Relaxed point defects in BaMg3In9 (C2/m)

Each is one defect in a periodic cell, named by the atoms that it adds and removes. Nearby atoms may have rearranged, and its site needn't be the most stable one. Unless it was free, the lattice is the bulk crystal's, which may come from another functional.

One Ba vacancy (Ba3In36Mg12), relaxed in r2SCAN:
51
Lattice="-6.0523 -7.5448 7.2579 6.0523 -7.5448 -7.2579 0.3618 30.1791 14.4962" pbc="T T T"
In 3.035 -4.827 -2.552
In 3.078 -1.642 -1.605
Mg 1.552 -3.764 -0.014
Mg 4.666 3.758 -0.019
In 3.049 1.666 1.538
In -0.009 -9.228 1.575
In -0.011 -5.838 1.577
In 0.033 -2.554 2.408
In 0.035 2.581 2.408
In 3.182 4.869 2.513
Mg -1.464 -7.532 3.614
In -1.491 0.014 3.628
Mg 1.614 0.012 3.583
In 1.658 7.559 3.616
In 0.078 -4.805 4.657
In -3.014 -2.688 4.706
In 0.077 4.839 4.656
In 3.219 12.409 4.68
In -2.968 -5.87 5.65
In 0.183 -1.68 5.63
In 0.185 1.71 5.625
In 3.35 9.205 5.659
Mg -4.5 -3.753 7.239
Ba -2.942 0.014 7.242
Mg -1.386 3.816 7.235
Ba 0.173 7.556 7.23
Mg 1.735 11.301 7.212
Ba 3.292 15.101 7.202
Mg 4.85 18.873 7.212
In -3.004 5.908 8.795
In 0.165 13.409 8.822
In 0.165 16.796 8.815
In 3.318 20.993 8.798
In 3.356 17.804 9.738
In -2.863 2.705 9.769
In 0.268 10.281 9.79
In 0.272 19.918 9.792
In -1.309 7.558 10.835
In 1.84 15.107 10.821
Mg 1.811 22.648 10.838
Mg -1.264 15.106 10.868
In -2.83 10.251 11.937
In 0.315 12.536 12.04
In 0.311 17.672 12.041
In -2.696 13.454 12.913
In 0.358 20.952 12.873
In 0.358 24.348 12.874
Mg -4.317 11.362 14.465
Mg -1.204 18.88 14.467
In -2.734 16.763 16.058
In -2.692 19.95 16.999

One Mg vacancy (Ba4In36Mg11), relaxed in r2SCAN:
51
Lattice="-6.0523 -7.5448 7.2579 6.0523 -7.5448 -7.2579 0.3618 30.1791 14.4962" pbc="T T T"
In 3.034 -4.841 -2.535
In 3.243 -1.6 -1.704
Mg 1.558 -3.772 -0.002
Ba 0.009 0 0.003
Mg 4.667 3.739 -0.021
In 3.102 1.662 1.547
In -0.126 -9.145 1.699
In -0.126 -5.945 1.699
In 0.083 -2.704 2.53
In 0.083 2.704 2.53
In 3.156 4.874 2.512
In -1.468 0 3.627
Mg 1.646 0 3.621
In 1.586 7.545 3.678
In 0.113 -4.884 4.716
In -3.019 -2.704 4.723
In 0.113 4.884 4.716
In 3.216 12.388 4.692
In -2.809 -5.945 5.554
In 0.178 -1.709 5.643
In 0.178 1.709 5.643
In 3.336 9.237 5.657
Ba -2.945 0 7.25
Mg -1.385 3.806 7.237
Mg 1.739 11.317 7.246
Ba 3.263 15.09 7.217
Mg -4.494 -3.772 7.255
Ba 0.215 7.545 7.274
Mg 4.864 18.828 7.255
In -2.95 5.882 8.805
In 0.142 13.398 8.835
In 0.142 16.781 8.835
In 3.3 20.925 8.848
In -2.897 2.671 9.77
In 0.262 10.246 9.8
In 3.365 17.75 9.776
In 0.262 19.933 9.8
In 1.893 15.09 10.813
In -1.287 7.545 10.875
Mg -1.287 15.09 10.875
Mg 1.832 22.634 10.87
In -2.836 10.246 11.949
In 0.323 12.418 11.979
In 0.323 17.761 11.979
In -2.716 13.398 12.915
In 0.376 20.972 12.944
In 0.376 24.297 12.944
Mg -4.313 11.317 14.504
Mg -1.189 18.896 14.513
In -2.752 16.799 16.106
In -2.687 19.973 17.034

One In vacancy (Ba4In35Mg12), relaxed in r2SCAN:
51
Lattice="-6.0523 -7.5448 7.2579 6.0523 -7.5448 -7.2579 0.3618 30.1791 14.4962" pbc="T T T"
In 3.104 -4.947 -2.541
In 3.135 -1.778 -1.659
Mg 1.558 -3.772 -0.002
Mg 4.687 3.796 -0.009
In 3.121 1.674 1.56
In -0.018 -9.322 1.654
In -0.018 -5.767 1.654
In 0.013 -2.597 2.536
In 0.013 2.597 2.536
In 3.211 4.828 2.549
Mg -1.468 -7.545 3.627
Mg 1.601 0 3.573
In 1.638 7.545 3.608
In 0.127 -4.834 4.728
In -2.949 -2.597 4.717
In 0.127 4.834 4.728
In 3.179 12.423 4.732
In 0.035 -1.595 5.549
In 0.035 1.595 5.549
In -2.918 -5.767 5.599
In 3.302 9.203 5.696
Ba -5.972 -7.545 7.172
Mg -1.365 3.749 7.249
Ba 0.174 7.545 7.243
Mg 1.739 11.317 7.246
Ba 3.305 15.09 7.249
Mg 4.844 18.885 7.243
Mg -4.494 -3.772 7.255
Ba -3.016 0 7.339
In -2.932 5.871 8.818
In 0.176 13.431 8.795
In 0.176 16.748 8.795
In 3.443 21.039 8.942
In -2.841 2.717 9.807
In 0.299 10.211 9.759
In 3.351 17.8 9.763
In 0.299 19.968 9.759
In -1.287 7.545 10.875
Mg -1.287 15.09 10.875
In 1.84 15.09 10.883
Mg 1.878 22.634 10.918
In 0.267 12.373 11.942
In 0.267 17.806 11.942
In -2.873 10.211 11.99
In 0.358 20.96 12.931
In 0.358 24.308 12.931
In -2.75 13.431 12.954
Mg -4.313 11.317 14.504
Mg -1.209 18.838 14.501
In -2.609 16.684 16.2
In -2.701 19.923 17.021
